Relaxed point defects in Al4Ga2O9 (C2/m)

Each is one defect in a periodic cell, named by the atoms that it adds and removes. Nearby atoms may have rearranged, and its site needn't be the most stable one. Unless it was free, the lattice is the bulk crystal's, which may come from another functional.

One interstitial O atom (Al32Ga16O73, charge -1, atomic moments summing to 0.9 μB), loosely relaxed in r2SCAN:
121
Lattice="-1.3891 8.8186 5.5172 -1.3891 -8.8186 5.5172 10.5513 0 5.5038" pbc="T T T"
O -0.325 -1.43 1.328
O -0.346 1.402 1.391
Al 0.653 -0.012 1.65
O 1.08 -2.917 3.422
O 1.091 -0.01 3.355
O 1.114 2.919 3.409
Ga 3.911 -1.512 3.854
Ga 3.937 1.476 3.857
O 4.946 -0.022 4.16
O -1.017 4.395 4.195
Al 0.742 -4.405 4.539
Al 0.745 -1.452 4.518
Al 6.746 -0.018 4.51
Al 0.774 1.455 4.511
Al 0.815 4.397 4.507
O 8.547 -0.06 5.14
O 2.596 1.442 5.137
O 2.649 4.427 5.055
O 2.574 -4.387 5.215
O 2.572 -1.464 5.162
O 6.578 -1.501 5.827
O 6.612 1.444 5.818
O 0.677 2.942 5.821
O 0.66 5.862 5.849
O 0.601 -5.879 5.929
O 0.613 -2.917 5.864
O 0.585 -0.004 5.881
Al 2.519 5.922 6.419
Al 2.407 -5.847 6.523
Al 2.428 -2.966 6.514
Al 8.392 -1.473 6.494
Al 2.44 -0.026 6.47
Al 8.402 1.449 6.493
Al 2.493 2.939 6.471
O 4.357 5.888 6.732
O 4.252 -5.825 6.838
O -1.712 -1.41 6.842
O 4.26 -0.026 6.8
O -1.654 1.445 6.821
O 4.33 2.951 6.76
O -1.707 4.402 6.839
O 4.261 -2.999 6.852
Al 5.252 -4.415 7.13
Ga -0.729 -2.931 7.142
Ga 5.268 -1.501 7.145
Al -0.716 0.009 7.145
Ga 5.288 1.451 7.136
Al 5.23 4.414 7.122
Ga -0.692 5.886 7.148
Ga -0.753 -5.891 7.18
Ga -0.587 2.959 7.236
O 2.172 1.423 7.55
O 2.497 4.497 7.519
O 2.106 -7.345 7.604
O 8.057 -2.938 7.599
O 2.1 -1.479 7.601
O 8.036 2.921 7.609
O 2.131 7.344 7.583
O 2.098 -4.402 7.683
O 8.052 -0.012 7.656
O 0.949 3.512 8.425
O 5.688 -4.404 8.847
O 5.643 4.404 8.844
O 5.703 -7.363 8.904
O -0.298 -2.93 8.917
O 5.701 -1.468 8.918
O -0.343 -0.006 8.878
O 5.696 1.484 8.914
O 5.676 7.323 8.918
O -0.936 2.84 9.061
Ga 2.459 1.511 9.347
Al 2.381 4.347 9.318
Ga 8.647 -5.899 9.396
Al 2.566 -4.408 9.365
Ga 8.437 -2.89 9.381
Ga 2.548 -1.454 9.367
Al 8.484 0.018 9.37
Ga 8.488 2.924 9.387
Ga 8.474 5.85 9.378
O 3.555 -5.831 9.651
O 3.538 -2.975 9.652
O 9.466 -1.395 9.676
O 3.547 0.038 9.69
O 9.492 1.418 9.67
O 3.487 2.993 9.689
O 3.453 5.768 9.697
O 9.446 -4.306 9.844
Al 5.388 -5.87 9.998
Al 5.345 -2.952 10.016
Al -0.644 -1.475 10.01
Al 5.37 0.021 10.026
Al 5.315 2.958 10.011
Al 5.297 5.833 10.012
Al -0.745 1.381 10.106
O 7.209 0.022 10.643
O 7.183 -5.877 10.676
O 7.126 -2.924 10.7
O 1.189 -1.441 10.657
O 1.117 1.476 10.659
O 7.148 2.954 10.682
O 7.138 5.844 10.679
O 5.222 -1.422 11.34
O 5.164 -4.414 11.38
O -0.822 -0.029 11.428
O 5.225 1.477 11.358
O 5.161 4.391 11.398
Al 6.974 -4.418 12.008
Al 7.016 -1.449 12.015
Al 1.026 0.014 12.013
Al 7.059 1.472 12.028
Al 7.016 4.393 12.021
O 2.846 0.02 12.324
O 8.766 -4.407 12.413
Ga 3.879 1.497 12.645
Ga 3.911 -1.438 12.654
O 6.641 -2.927 13.122
O 6.693 -0.002 13.17
O 6.725 2.928 13.151
Al 7.031 -0.07 14.899
O 8.072 -1.456 15.199
O 7.969 1.287 15.371

One interstitial Ga atom (Al32Ga17O72, charge +3), loosely relaxed in r2SCAN:
121
Lattice="-1.3891 8.8186 5.5172 -1.3891 -8.8186 5.5172 10.5513 0 5.5038" pbc="T T T"
Al 0.64 -0.012 1.633
O 1.089 -2.947 3.406
O 1.056 0.013 3.358
O 1.086 2.926 3.441
Ga 3.947 1.46 3.832
Ga 3.88 -1.493 3.872
O -1.068 -4.382 4.237
O 4.917 -0.03 4.186
Al 0.736 -1.462 4.491
Al 6.739 -0.015 4.486
Al 0.77 1.428 4.472
Al 0.783 4.424 4.476
Al 0.725 -4.371 4.581
O 2.587 -4.413 5.13
O 8.572 -0.023 5.138
O 2.535 -1.437 5.172
O 2.595 1.489 5.185
O 2.635 4.377 5.151
O 6.569 -1.455 5.845
O 6.597 1.427 5.779
O 0.521 2.947 5.846
O 0.595 -5.868 5.885
O 0.603 -2.924 5.857
O 0.559 0.089 5.897
Ga -1.4 2.929 5.883
O 0.606 5.786 5.856
Al 2.799 2.941 6.317
Al 8.412 1.428 6.399
Al 2.395 -5.863 6.524
Al 2.403 -2.932 6.532
Al 8.372 -1.437 6.535
Al 2.395 -0.015 6.485
Al 2.424 5.892 6.481
O 4.223 -5.825 6.82
O 4.226 -2.975 6.82
O 10.207 -1.429 6.854
O 4.194 0.06 6.881
O 10.205 1.417 6.866
O 4.427 2.987 6.9
O 4.231 5.768 6.888
Al 5.206 -4.401 7.141
Ga -0.755 -2.922 7.14
Ga 5.222 -1.463 7.138
Ga -0.741 -5.892 7.169
Al -0.768 0.03 7.157
Ga 5.392 1.436 7.173
Al 5.371 4.442 7.172
Ga -0.767 5.859 7.152
O 7.928 2.928 7.397
O 2.052 -7.354 7.608
O 2.048 -1.437 7.616
O 2.05 1.621 7.647
O 2.049 7.302 7.614
O 2.076 -4.395 7.665
O 8.002 -2.888 7.656
O 8.058 0.045 7.676
Ga 0.683 2.948 7.697
O 2.052 4.275 7.705
O 5.628 -4.395 8.843
O 5.645 -7.356 8.891
O -0.326 -2.952 8.923
O 5.679 -1.466 8.91
O -0.323 0.013 8.871
O 5.757 4.39 8.906
O 5.681 7.326 8.909
O 5.793 1.506 8.956
O -0.408 2.929 9.033
Ga 8.166 2.921 9.104
Ga 8.521 -5.889 9.345
Al 2.541 -4.395 9.357
Ga 8.478 -2.89 9.414
Ga 2.496 -1.467 9.387
Al 8.443 0.031 9.406
Ga 8.437 5.851 9.408
Ga 2.56 1.466 9.499
Al 2.552 4.421 9.481
O 3.485 -5.826 9.709
O 3.484 -2.97 9.692
O 9.468 -1.365 9.702
O 3.569 -0.003 9.671
O 9.363 1.554 9.75
O 3.532 2.994 9.687
O 3.523 5.828 9.672
O 9.398 4.256 9.767
Al 5.342 -5.864 9.978
Al 5.32 -2.942 10.001
Al -0.659 -1.461 10.005
Al 5.383 -0.019 10.041
Al 5.348 5.885 10.035
Al -0.697 1.413 10.087
Al 5.322 2.958 10.072
O 7.151 -5.87 10.616
O 7.137 -2.923 10.694
O 1.145 -1.484 10.685
O 7.171 -0.009 10.689
O 1.145 1.458 10.687
O 7.206 2.953 10.72
O 7.123 5.875 10.731
O 5.159 -4.37 11.339
O 5.179 -1.467 11.364
O -0.838 -0.022 11.409
O 5.177 1.468 11.356
O 5.13 4.401 11.402
Al 6.991 -4.385 11.914
Al 6.983 -1.482 12.05
Al 0.982 -0.019 12.035
Al 6.913 1.382 12.12
Al 6.89 4.475 12.112
O 2.797 -0.02 12.32
O 8.768 -4.419 12.395
O 8.818 -1.405 12.368
O 8.766 1.435 12.38
O 8.727 4.389 12.405
Ga 3.816 1.472 12.649
Ga 3.833 -1.494 12.657
O 6.646 -2.977 13.142
O 6.595 2.926 13.119
O 6.633 -0.047 13.221
Al 7.082 -0.041 14.924
O 8.071 -1.468 15.216
O 8.055 1.386 15.23

One interstitial Ga atom (Al32Ga17O72, charge +1), loosely relaxed in r2SCAN:
121
Lattice="-1.3891 8.8186 5.5172 -1.3891 -8.8186 5.5172 10.5513 0 5.5038" pbc="T T T"
O -0.294 -1.408 1.313
O -0.327 1.425 1.333
Al 0.682 0.016 1.631
O 1.091 0.01 3.349
O 1.178 -2.909 3.409
O 1.113 2.934 3.399
Ga 3.891 -1.493 3.882
Ga 3.871 1.445 3.876
O -1.052 -1.424 4.182
O 4.937 -0.015 4.183
O -1.023 4.408 4.17
O -0.826 -4.411 4.295
Al 0.917 -4.411 4.514
Al 0.778 -1.439 4.504
Al 6.75 -0.003 4.497
Al 0.757 1.457 4.505
Al 0.792 4.408 4.512
O 2.665 -4.411 5.136
O 8.582 0.001 5.118
O 2.612 4.408 5.141
O 2.558 -1.431 5.179
O 2.559 1.458 5.188
O 6.61 -1.475 5.833
O 6.562 1.43 5.844
O 0.632 2.942 5.826
O 0.632 5.874 5.826
O 0.647 -5.89 5.864
O 0.647 -2.931 5.864
O 0.57 0.006 5.878
Al 2.384 -5.919 6.528
Al 2.383 -2.903 6.528
Al 8.438 -1.415 6.471
Al 2.388 0.017 6.512
Al 8.392 1.462 6.517
Al 2.432 2.953 6.502
Al 2.432 5.863 6.502
O 4.191 -5.929 6.773
O 4.19 -2.892 6.773
O 4.207 0.005 6.836
O -1.683 1.405 6.831
O -1.652 4.407 6.812
Al 4.956 -4.411 6.916
O -1.717 -1.428 6.85
O 4.262 2.999 6.856
O 4.262 5.816 6.856
Ga -0.712 -5.883 7.144
Ga -0.712 -2.938 7.144
Ga 5.264 -1.45 7.127
Al -0.707 -0.019 7.148
Ga 5.229 1.477 7.147
Ga -0.662 2.902 7.161
Al 5.251 4.407 7.166
Ga -0.663 5.913 7.161
O 8.186 -2.908 7.532
O 2.047 -7.375 7.628
O 2.047 -1.446 7.628
O 2.085 1.493 7.621
O 7.997 2.937 7.609
O 2.096 4.408 7.65
O 2.085 7.322 7.621
O 2.153 -4.411 7.66
O 8.072 -0.003 7.652
Ga 7.139 -4.411 8.376
O 5.338 -4.411 8.719
O 5.668 -7.316 8.911
O -0.276 -2.937 8.916
O 5.668 -1.506 8.911
O -0.298 -0.013 8.866
O 5.691 1.464 8.91
O -0.211 2.906 8.926
O 5.645 4.407 8.894
O 5.691 7.351 8.91
Ga 8.522 2.919 9.342
Al 2.529 4.408 9.348
Ga 8.522 5.896 9.341
Al 2.502 -4.411 9.393
Ga 2.481 -1.448 9.393
Al 8.491 -0.02 9.371
Ga 2.502 1.491 9.399
Ga 8.592 -5.829 9.508
Ga 8.592 -2.993 9.508
O 3.459 -5.852 9.717
O 3.458 -2.969 9.717
O 3.548 0.013 9.7
O -2.442 1.421 9.699
O 9.48 1.402 9.668
O 3.52 2.999 9.697
O 3.52 5.816 9.698
Al -0.632 -1.46 10.023
Al 5.361 0 10.014
Al -0.611 1.436 10.021
Al 5.344 2.921 9.998
Al 5.344 5.893 9.999
Al 5.246 -5.942 10.095
Al 5.246 -2.88 10.095
O 7.193 -0.004 10.635
O 7.161 2.963 10.623
O 7.161 5.852 10.624
O 7.106 -5.922 10.743
O 7.107 -2.9 10.743
O 1.17 -1.461 10.705
O 1.169 1.429 10.697
O 5.221 1.472 11.349
O 5.122 -4.411 11.355
O 5.173 -1.433 11.361
O -0.818 -0.008 11.395
O 5.136 4.409 11.522
Al 7.182 4.408 11.81
Al 6.962 -4.411 12.018
Al 7.002 -1.465 12.034
Al 1 -0.02 12.029
Al 7.049 1.412 11.988
O 8.782 -4.411 12.342
O 2.818 -0.008 12.353
Ga 3.876 1.447 12.644
Ga 3.839 -1.48 12.665
O 6.796 2.905 13.049
O 6.608 -2.94 13.126
O 6.682 0 13.169
Al 7.102 0.017 14.888
O 8.091 -1.405 15.185

One interstitial Ga atom (Al32Ga17O72, charge +2, atomic moments summing to 0.8 μB), loosely relaxed in r2SCAN:
121
Lattice="-1.3891 8.8186 5.5172 -1.3891 -8.8186 5.5172 10.5513 0 5.5038" pbc="T T T"
O -0.338 -1.47 1.358
Al 0.633 -0.039 1.631
O 1.082 -2.953 3.442
O 1.057 -0.006 3.351
O 1.121 2.917 3.371
Ga 3.966 1.458 3.842
Ga 3.87 -1.485 3.875
O 4.93 -0.036 4.191
Al 0.786 1.434 4.443
Al 0.826 4.395 4.448
Al 0.729 -1.464 4.509
Al 6.746 -0.017 4.492
Al 0.724 -4.394 4.616
O 2.605 -4.404 5.15
O 8.575 -0.024 5.138
O 2.655 4.38 5.138
O 2.535 -1.444 5.182
O 2.617 1.449 5.166
O 0.643 2.9 5.692
O 6.568 -1.446 5.842
O 6.595 1.43 5.792
O 0.623 5.799 5.838
O 0.606 -5.866 5.928
O 0.601 -2.935 5.875
O 0.558 0.061 5.884
Ga -1.309 2.998 5.998
Al 2.7 2.912 6.326
Al 8.404 1.423 6.417
Al 2.4 -5.871 6.54
Al 2.409 -2.934 6.536
Al 8.376 -1.45 6.533
Al 2.377 0 6.49
Al 2.44 5.889 6.487
O 4.229 -5.828 6.835
O 4.233 -2.971 6.832
O -1.728 -1.387 6.864
O 4.181 0.05 6.882
O 10.2 1.395 6.854
O 4.374 2.98 6.863
O 4.25 5.789 6.87
Ga -0.764 -5.901 7.14
Ga -0.765 -2.916 7.141
Ga 5.227 -1.459 7.138
Al 5.2 -4.401 7.15
Al -0.749 0.052 7.163
Ga 5.351 1.445 7.158
Al 5.33 4.425 7.158
Ga -0.737 5.804 7.172
O 7.946 2.923 7.44
O 2.074 -7.364 7.621
O 2.048 -1.438 7.62
O 1.974 1.669 7.627
O 2.059 7.308 7.616
O 2.101 -4.392 7.676
O 7.936 -2.883 7.655
O 8.062 0.03 7.674
Ga 0.546 3.268 7.673
O 2.146 4.338 7.706
O 5.653 -7.359 8.895
O 5.636 -4.394 8.851
O -0.324 -2.958 8.917
O 5.665 -1.462 8.912
O -0.326 -0.009 8.881
O 5.758 1.497 8.937
O 5.709 4.393 8.89
O 5.69 7.333 8.907
O -0.359 2.891 9.141
Ga 8.248 2.896 9.151
Ga 8.517 -5.9 9.342
Al 2.558 -4.397 9.366
Ga 8.469 -2.907 9.398
Ga 2.502 -1.461 9.39
Al 8.451 0.015 9.404
Ga 2.502 1.482 9.435
Ga 8.44 5.844 9.422
Al 2.571 4.424 9.492
O 3.509 -5.827 9.699
O 9.479 -4.394 9.741
O 3.496 -2.965 9.693
O 9.461 -1.389 9.701
O 3.546 0.022 9.668
O 9.395 1.515 9.732
O 3.518 2.981 9.697
O 3.521 5.846 9.688
O 9.426 4.26 9.795
Al 5.352 -5.868 9.982
Al 5.325 -2.938 10.007
Al -0.658 -1.48 10.017
Al 5.366 -0.009 10.029
Al 5.318 2.947 10.047
Al 5.338 5.89 10.016
Al -0.68 1.391 10.098
O 7.15 -5.874 10.629
O 7.136 -2.929 10.697
O 1.155 -1.485 10.688
O 7.168 -0.01 10.673
O 1.158 1.433 10.714
O 7.196 2.942 10.705
O 7.094 5.879 10.712
O 5.178 1.463 11.347
O 5.157 -4.38 11.354
O 5.187 -1.463 11.359
O -0.838 -0.032 11.416
O 5.104 4.397 11.391
Al 6.978 -4.388 11.935
Al 6.991 -1.473 12.044
Al 0.998 -0.019 12.035
Al 6.923 1.397 12.086
Al 6.825 4.473 12.096
O 2.812 -0.022 12.332
O 8.756 -4.413 12.391
O 8.762 1.44 12.355
O 8.593 4.462 12.381
Ga 3.827 1.472 12.647
Ga 3.853 -1.49 12.656
O 6.568 2.917 13.121
O 6.655 -2.969 13.151
O 6.64 -0.035 13.208
Al 7.082 -0.041 14.916
O 8.067 -1.47 15.216
O 8.059 1.38 15.23

One interstitial Al atom (Al33Ga16O72, charge +3), loosely relaxed in r2SCAN:
121
Lattice="-1.3891 8.8186 5.5172 -1.3891 -8.8186 5.5172 10.5513 0 5.5038" pbc="T T T"
O -0.308 -1.472 1.331
O -0.324 1.382 1.31
Al 0.657 -0.038 1.643
O 1.117 2.929 3.338
O 1.067 -2.986 3.432
O 1.091 -0.031 3.352
Ga 3.912 1.44 3.823
Ga 3.914 -1.474 3.875
O 4.994 0.004 4.152
O -1.023 4.443 4.214
Al 0.765 1.44 4.441
Al 0.797 4.424 4.442
Al 0.745 -1.476 4.5
Al 6.796 -0.032 4.539
Al 0.729 -4.369 4.633
O 2.595 -4.429 5.135
O 8.594 0.016 5.13
O 2.664 4.442 5.116
O 2.565 -1.479 5.175
O 2.618 1.422 5.157
O 0.754 2.946 5.655
O 0.606 -5.877 5.847
O 6.599 -1.479 5.844
O 0.62 5.853 5.846
O 0.596 -2.954 5.859
O 0.569 0.017 5.888
O 6.545 1.422 5.861
Al 2.617 2.945 6.293
Al 2.436 -5.866 6.514
Al 2.44 -2.951 6.518
Al 8.418 -1.476 6.518
Al 2.367 -0.032 6.479
Al 2.404 5.898 6.482
Al 8.398 1.441 6.577
O 4.27 -5.827 6.869
O 4.278 -3.009 6.868
O -1.705 -1.357 6.856
O 4.17 0.003 6.866
O 4.307 2.987 6.854
O 4.212 5.813 6.878
O -1.625 1.593 6.999
O -1.639 4.207 6.985
Ga -0.771 -5.889 7.103
Al 5.277 -4.418 7.139
Ga 5.248 -1.475 7.144
Ga -0.739 -2.886 7.161
Al -0.725 0.071 7.172
Ga 5.251 1.439 7.194
Al 5.247 4.433 7.194
Ga -0.731 5.815 7.159
Ga 0.314 2.948 7.357
O 2.083 -7.35 7.591
O 2.104 -4.405 7.645
O 8.098 -2.986 7.586
O 2.063 -1.479 7.618
O 1.922 1.602 7.597
O 2.066 7.334 7.621
O 8.073 -0.031 7.665
O 8.047 2.929 7.681
O 1.937 4.28 7.653
Al -2.083 2.903 8.273
O 5.854 -7.215 8.938
O 5.835 -4.539 8.883
O -0.271 -2.901 8.92
O 5.709 -1.485 8.915
O -0.317 0.045 8.902
O 5.692 1.469 8.944
O 5.671 4.414 8.89
O 5.711 7.339 8.917
O -0.386 2.922 8.998
Ga 7.467 -5.88 9.179
Al 2.527 -4.385 9.341
Ga 8.506 -3.005 9.376
Ga 2.522 -1.493 9.387
Al 8.506 -0.039 9.375
Ga 2.51 1.479 9.396
Ga 8.545 2.929 9.432
Al 2.498 4.4 9.398
Ga 8.513 5.932 9.374
O 9.418 -4.611 9.55
O 3.467 -5.831 9.681
O 3.562 -3.005 9.658
O 9.472 -1.472 9.687
O 3.538 0.005 9.676
O 9.487 1.382 9.707
O 3.504 2.992 9.667
O 3.496 5.81 9.668
Al -0.64 -1.445 10.02
Al 5.357 -0.01 10.023
Al 5.339 2.953 10.021
Al 5.333 5.868 10.017
Al 5.371 -2.921 10.052
Al 5.158 -5.871 10.243
Al -0.668 1.399 10.152
O 7.216 0.002 10.641
O 7.155 -2.966 10.689
O 1.18 -1.453 10.696
O 1.171 1.471 10.692
O 7.168 2.942 10.688
O 7.178 5.864 10.677
O 7.02 -5.871 10.88
O 5.111 -4.375 11.42
O 5.205 -1.454 11.356
O -0.831 0.002 11.411
O 5.216 1.471 11.359
O 5.179 4.39 11.4
Al 7.055 1.399 11.9
Al 7.046 4.45 11.902
Al 7.025 -1.445 12.032
Al 1.028 -0.009 12.03
Al 6.978 -4.395 12.092
O 8.798 -4.375 12.321
O 2.848 0.005 12.376
Ga 3.864 -1.493 12.665
Ga 3.876 1.479 12.656
O 6.657 -2.902 13.132
O 6.701 0.044 13.15
O 6.771 2.924 13.053
Al 7.109 0.069 14.88
O 8.005 1.595 15.052
O 8.09 -1.357 15.196

One interstitial Al atom (Al33Ga16O72, charge +2, atomic moments summing to 0.9 μB), loosely relaxed in r2SCAN:
121
Lattice="-1.3891 8.8186 5.5172 -1.3891 -8.8186 5.5172 10.5513 0 5.5038" pbc="T T T"
O -0.317 -1.468 1.329
O -0.308 1.381 1.313
Al 0.671 -0.043 1.641
O 1.078 -0.028 3.358
O 1.104 2.917 3.371
O 0.987 -2.954 3.466
Ga 3.909 1.441 3.802
Ga 3.911 -1.461 3.876
O 4.999 0.013 4.133
O -1.01 4.435 4.252
Al 0.73 -1.458 4.521
Al 6.801 -0.023 4.537
Al 0.76 1.438 4.496
Al 0.823 4.408 4.467
Al 0.684 -4.388 4.617
O 2.595 -4.433 5.115
O 8.602 0.023 5.135
O 2.624 1.401 5.131
O 2.672 4.424 5.121
O 2.563 -1.489 5.174
O 0.602 -5.875 5.833
O 6.606 -1.464 5.832
O 0.779 2.927 5.762
O 0.655 5.905 5.814
O 0.591 -2.968 5.87
O 0.576 0.016 5.896
O 6.554 1.416 5.866
Al 2.613 2.86 6.337
Al 2.431 -5.87 6.49
Al 2.428 -2.96 6.511
Al 8.409 -1.464 6.521
Al 2.395 -0.038 6.505
Al 2.447 5.915 6.47
Al 8.413 1.444 6.586
O 4.216 -0.049 6.825
O 4.343 2.97 6.814
O 4.263 -5.834 6.872
O 4.27 -3.027 6.868
O -1.705 -1.345 6.864
O 4.248 5.835 6.855
Ga -0.75 -5.895 7.121
Ga 5.273 -1.512 7.139
Ga -0.767 5.803 7.147
Al 5.264 -4.429 7.156
Ga -0.741 -2.874 7.165
Al -0.739 0.122 7.153
Ga 5.245 1.411 7.187
Al 5.24 4.43 7.184
Ga 0.34 3.641 7.379
O 2.071 -7.347 7.572
O 2.098 -4.42 7.639
O 8.01 -2.945 7.597
O 2.08 -1.501 7.617
O 2.137 1.499 7.579
O 2.084 7.341 7.616
O 8.075 -0.022 7.673
O 8.068 2.926 7.703
O 2.153 4.328 7.687
O 5.848 -7.213 8.946
O 5.841 -4.544 8.891
O -0.257 -2.918 8.915
O 5.704 -1.51 8.916
O -0.304 0.038 8.877
O 5.684 1.447 8.934
O -0.397 2.91 8.92
O 5.647 4.417 8.885
O 5.715 7.353 8.912
Ga 7.463 -5.83 9.19
Al 2.518 -4.401 9.339
Ga 8.507 -3.002 9.366
Ga 2.545 -1.511 9.379
Al 8.493 -0.033 9.387
Ga 2.524 1.456 9.378
Ga 8.524 5.92 9.399
O 9.38 -4.633 9.533
Ga 8.538 2.928 9.474
Al 2.567 4.405 9.457
O 3.477 -5.839 9.66
O 3.568 -3.031 9.652
O 9.452 -1.464 9.705
O 3.551 -0.021 9.698
O 9.483 1.38 9.727
O 3.519 2.968 9.707
O 3.516 5.843 9.701
Al -0.625 -1.448 10.004
Al 5.358 -0.03 10.019
Al 5.341 2.934 10.007
Al 5.344 5.887 10.002
Al 5.375 -2.937 10.064
Al -0.666 1.408 10.096
Al 5.152 -5.884 10.264
O 7.189 -0.023 10.636
O 7.163 -2.982 10.701
O 1.207 -1.443 10.686
O 1.173 1.476 10.671
O 7.117 2.939 10.668
O 7.154 5.872 10.671
O 7.031 -5.88 10.895
O 5.118 -4.388 11.425
O 5.208 -1.483 11.35
O -0.822 0.004 11.394
O 5.2 1.446 11.355
O 5.149 4.392 11.401
Al 7.012 1.367 11.912
Al 6.96 4.458 11.91
Al 7.026 -1.462 12.046
Al 1.027 -0.004 12.011
Al 6.994 -4.407 12.106
O 8.813 -4.382 12.332
O 2.845 0.013 12.378
O 8.771 1.523 12.449
O 8.684 4.263 12.456
Ga 3.878 -1.474 12.662
Ga 3.879 1.479 12.666
O 6.71 2.894 13.054
O 6.672 -2.923 13.15
O 6.633 -0.003 13.163
Al 8.47 2.858 13.686
Al 7.111 0.064 14.873
O 8.037 1.569 15.03
O 8.096 -1.363 15.192

O in place of one Ga atom (Al32Ga15O73, charge +1), loosely relaxed in r2SCAN:
120
Lattice="-1.3891 8.8186 5.5172 -1.3891 -8.8186 5.5172 10.5513 0 5.5038" pbc="T T T"
O -0.304 -1.366 1.35
Al 0.715 0.051 1.66
O 1.008 2.984 3.047
O 1.108 -2.938 3.417
O 1.086 0.005 3.39
Ga 3.907 -1.482 3.893
Ga 3.916 1.47 3.868
O -1.025 -4.406 4.229
O 4.942 -0.003 4.193
O -1.01 4.398 4.179
Al 0.803 -4.432 4.519
Al 0.76 -1.496 4.519
Al 6.76 -0.004 4.504
Al 0.698 1.309 4.637
Al 0.74 4.551 4.632
O 2.648 -4.374 5.122
O 8.588 0.007 5.137
O 2.523 1.489 5.123
O 2.572 4.366 5.072
O 2.564 -1.452 5.191
O 0.734 -5.87 5.732
O 0.604 2.941 5.722
O 6.601 -1.462 5.839
O 6.576 1.461 5.834
O 0.638 -2.956 5.852
O 0.565 -0.025 5.926
O 0.617 5.899 5.891
Al 2.423 -5.865 6.511
Al 2.453 -2.964 6.509
Al 8.413 -1.444 6.504
Al 2.412 -0.027 6.536
Al 8.346 1.478 6.506
Al 2.442 2.953 6.479
Al 2.435 5.902 6.551
O 4.259 -5.825 6.836
O 4.271 -2.988 6.845
O 4.218 -0.001 6.831
O -1.692 1.402 6.824
O 4.256 2.991 6.822
O 4.253 5.826 6.838
O -1.685 -1.468 6.866
O 10.137 1.382 6.909
Al 5.255 -4.412 7.14
Ga 5.267 -1.477 7.146
Ga 5.248 1.479 7.148
Ga -0.716 2.928 7.113
Al 5.241 4.407 7.147
Ga -0.64 -2.962 7.179
Al -0.739 -0.026 7.187
Ga -0.745 5.918 7.18
O -0.8 -5.839 7.36
O 2.08 -7.336 7.618
O 8.085 -2.922 7.61
O 2.078 -1.494 7.63
O 2.079 1.484 7.584
O 7.999 2.93 7.625
O 2.098 4.405 7.635
O 2.075 7.359 7.637
O 2.099 -4.41 7.666
O 8.056 0.008 7.663
O 5.687 -7.343 8.913
O 5.667 -4.41 8.862
O 5.703 -1.482 8.922
O -0.3 0.01 8.887
O 5.695 1.478 8.92
O -0.254 2.931 8.871
O 5.674 4.409 8.861
O 5.703 7.336 8.916
O -0.283 -2.912 8.965
Ga 8.506 -5.891 9.426
Al 2.529 -4.405 9.375
Ga 8.493 -2.936 9.392
Ga 2.517 -1.477 9.407
Al 8.486 -0.006 9.378
Ga 2.52 1.48 9.371
Ga 8.468 2.931 9.384
Al 2.525 4.409 9.366
Ga 8.49 5.889 9.387
O 3.505 -5.828 9.688
O 3.509 -2.992 9.699
O 9.486 -1.414 9.691
O 3.559 0 9.689
O 9.493 1.423 9.668
O 3.516 2.993 9.67
O 3.52 5.825 9.675
Al 5.333 -5.868 9.998
Al 5.341 -2.956 10.016
Al -0.63 -1.407 10.047
Al 5.375 -0.002 10.029
Al -0.622 1.481 10.039
Al 5.341 2.953 10.019
Al 5.347 5.862 10.019
O 7.135 -5.866 10.704
O 7.162 -2.973 10.703
O 1.177 -1.468 10.712
O 7.209 -0.007 10.651
O 1.209 1.432 10.686
O 7.155 2.946 10.696
O 7.161 5.871 10.689
O 5.138 -4.407 11.394
O 5.217 -1.472 11.36
O -0.805 0.012 11.416
O 5.215 1.458 11.36
O 5.165 4.408 11.4
Al 6.925 -4.445 12.014
Al 7.032 -1.47 12.022
Al 1.026 0.012 12.026
Al 7.014 1.452 12.042
Al 6.987 4.407 12.029
O 8.819 4.42 12.318
O 2.837 -0.006 12.355
O 8.766 -4.413 12.485
Ga 3.875 -1.483 12.659
Ga 3.866 1.48 12.652
O 6.691 -2.958 13.123
O 6.697 2.93 13.15
O 6.713 -0.016 13.183
Al 7.105 0.002 14.91
O 8.095 -1.421 15.217
O 8.1 1.41 15.22
